Relaxed structures from a DFT study of these cases:
- C in place of one Ni atom 0.7 Å below the Si-terminated NiSi2(111) surface
- C in place of one Ni atom 3.8 Å below the Si-terminated NiSi2(111) surface

They can include metastable forms, forms that only their symmetry keeps from distorting, and reference structures, such as a clean host or a free molecule. Many lattices were held, and may come from another functional. Learned potentials proposed many of the starting structures, and made any amorphous part.

A slab (1 C, 15 Ni and 32 Si atoms), relaxed in rev-vdW-DF2 with the first 16 atoms held:
48
Lattice="7.6835 0 0 -3.8417 6.6541 0 0 0 24.5" pbc="T T F"
Si 0 2.218 5.5
Si 3.842 2.218 5.5
Si -1.921 5.545 5.5
Si 1.921 5.545 5.5
Ni 1.921 1.109 6.284
Ni 5.763 1.109 6.284
Ni 0 4.436 6.284
Ni 3.842 4.436 6.284
Si 0 0 7.068
Si 3.842 0 7.068
Si -1.921 3.327 7.068
Si 1.921 3.327 7.068
Si 1.921 1.109 8.637
Si 5.763 1.109 8.637
Si 0 4.436 8.637
Si 3.842 4.436 8.637
Ni 0.014 0.008 9.405
Ni -1.916 3.329 9.434
Ni 1.908 3.325 9.416
Ni -0.009 6.643 9.415
Si 3.832 2.212 10.202
Si 1.935 5.554 10.199
Si -0.001 2.215 10.261
Si -1.924 5.545 10.26
Si 0.043 0.026 11.791
Si 5.759 3.325 11.815
Si 1.903 3.351 11.787
Si 0.01 6.627 11.786
Ni 3.826 2.209 12.486
Ni 1.992 5.589 12.504
Ni 0.011 2.238 12.631
Ni -1.901 5.544 12.63
Si 1.948 1.122 13.434
Si 5.715 1.115 13.39
Si 0.021 4.45 13.445
Si 3.818 4.393 13.387
Si 3.755 2.169 14.933
Si 1.731 5.446 14.873
Si -0.121 2.041 14.981
Si -2.14 5.514 14.982
Ni 5.578 0.938 15.693
Ni 3.581 4.364 15.687
Ni 1.816 1.038 15.785
Si -1.395 3.625 16.289
Si 3.667 6.551 16.527
Si 1.591 3.443 16.588
Si -0.063 6.317 16.591
C 0.103 4.499 17.029

A slab (1 C, 15 Ni and 32 Si atoms), relaxed in rev-vdW-DF2 with the first 16 atoms held:
48
Lattice="7.6835 0 0 -3.8417 6.6541 0 0 0 24.5" pbc="T T F"
Si 0 2.218 5.5
Si 3.842 2.218 5.5
Si -1.921 5.545 5.5
Si 1.921 5.545 5.5
Ni 1.921 1.109 6.284
Ni 5.763 1.109 6.284
Ni 0 4.436 6.284
Ni 3.842 4.436 6.284
Si 0 0 7.068
Si 3.842 0 7.068
Si -1.921 3.327 7.068
Si 1.921 3.327 7.068
Si 1.921 1.109 8.637
Si 5.763 1.109 8.637
Si 0 4.436 8.637
Si 3.842 4.436 8.637
Ni 7.665 0.017 9.416
Ni -1.917 3.326 9.425
Ni 1.921 3.319 9.418
Ni 0.016 6.646 9.427
Si 3.852 2.212 10.221
Si 1.933 5.527 10.25
Si -1.932 5.56 10.172
Si 0.001 2.229 10.262
Si 7.651 0.037 11.779
Si -1.914 3.348 11.79
Si 1.953 3.302 11.779
Si 0.041 6.629 11.788
Ni -1.959 5.612 12.454
Ni 3.887 2.19 12.562
Ni 1.964 5.481 12.627
Ni 0.004 2.273 12.651
Si -0.031 4.494 13.304
Si 5.789 1.055 13.364
Si 1.951 1.166 13.355
Si 3.912 4.384 13.386
Si -2.059 5.712 14.758
Si -0.071 1.977 15.042
Si 3.954 2.101 14.99
Si 1.888 5.19 15.027
C -0.352 4.951 15.12
Ni 5.75 0.712 15.602
Ni 1.921 1.118 15.679
Ni 4.197 4.264 15.707
Si -1.236 3.685 16.281
Si -0.055 6.476 16.327
Si 2.181 3.259 16.422
Si 3.899 6.494 16.488

A slab (1 C, 15 Ni and 32 Si atoms), relaxed in rev-vdW-DF2 with the first 16 atoms held:
48
Lattice="7.6835 0 0 -3.8417 6.6541 0 0 0 24.5" pbc="T T F"
Si 0 2.218 5.5
Si 3.842 2.218 5.5
Si -1.921 5.545 5.5
Si 1.921 5.545 5.5
Ni 1.921 1.109 6.284
Ni 5.763 1.109 6.284
Ni 0 4.436 6.284
Ni 3.842 4.436 6.284
Si 0 0 7.068
Si 3.842 0 7.068
Si -1.921 3.327 7.068
Si 1.921 3.327 7.068
Si 1.921 1.109 8.637
Si 5.763 1.109 8.637
Si 0 4.436 8.637
Si 3.842 4.436 8.637
Ni 7.629 0.023 9.375
Ni 1.935 3.305 9.392
Ni -1.895 3.39 9.475
Ni -0.024 6.606 9.457
Si -0.001 2.219 10.238
Si 3.92 2.176 10.213
Si 1.948 5.503 10.231
Si -1.984 5.611 10.173
Si 2.088 3.194 11.709
Si 0.161 6.419 11.839
Si -3.554 6.57 11.766
Si -1.66 3.702 11.919
Ni 3.852 1.902 12.521
Ni 0.071 2.169 12.537
Ni 2.319 5.411 12.531
C -0.764 5.127 12.897
Si 4.062 4.119 13.193
Si 1.949 0.961 13.251
Si 5.902 0.99 13.265
Si 0.665 4.161 13.53
Si -1.48 5.402 14.713
Si 0.277 2.095 14.946
Si 4.129 2.079 14.855
Si 2.279 5.46 14.94
Ni 2.219 0.942 15.523
Ni 4.252 4.336 15.453
Ni 6.044 1.002 15.632
Ni 0.398 4.294 15.776
Si -1.595 3.236 16.305
Si 2.338 3.166 16.346
Si -3.522 6.512 16.29
Si 0.278 6.527 16.333

A slab (1 C, 15 Ni and 32 Si atoms), relaxed in rev-vdW-DF2 with the first 16 atoms held:
48
Lattice="7.6835 0 0 -3.8417 6.6541 0 0 0 24.5" pbc="T T F"
Si 0 2.218 5.5
Si 3.842 2.218 5.5
Si -1.921 5.545 5.5
Si 1.921 5.545 5.5
Ni 1.921 1.109 6.284
Ni 5.763 1.109 6.284
Ni 0 4.436 6.284
Ni 3.842 4.436 6.284
Si 0 0 7.068
Si 3.842 0 7.068
Si -1.921 3.327 7.068
Si 1.921 3.327 7.068
Si 1.921 1.109 8.637
Si 5.763 1.109 8.637
Si 0 4.436 8.637
Si 3.842 4.436 8.637
Ni 3.858 0.018 9.394
Ni 1.902 3.314 9.399
Ni 3.833 6.645 9.383
Ni -1.932 3.371 9.502
Si -0.016 2.182 10.21
Si 3.814 2.2 10.226
Si 1.937 5.521 10.231
Si -1.885 5.588 10.279
Si 1.924 3.214 11.76
Si 0.017 6.374 11.786
Si -3.674 6.544 11.771
Si 5.663 3.171 11.872
Ni 3.764 1.915 12.549
Ni -0.043 2.208 12.517
Ni 2.146 5.418 12.559
Si 1.808 0.941 13.239
C -2.22 4.542 13.174
Si 5.772 0.951 13.306
Si -0.21 4.392 13.274
Si 3.7 4.065 13.502
Si -0.063 2.009 14.879
Si 1.883 5.311 14.931
Si 3.759 1.958 14.956
Si -2.038 5.178 14.977
Ni 1.818 0.778 15.519
Ni 5.702 0.899 15.639
Ni -0.039 4.21 15.606
Ni 3.729 4.145 15.822
Si -0.067 6.412 16.308
Si 3.748 6.405 16.35
Si 1.805 3.01 16.377
Si 5.731 3.081 16.416
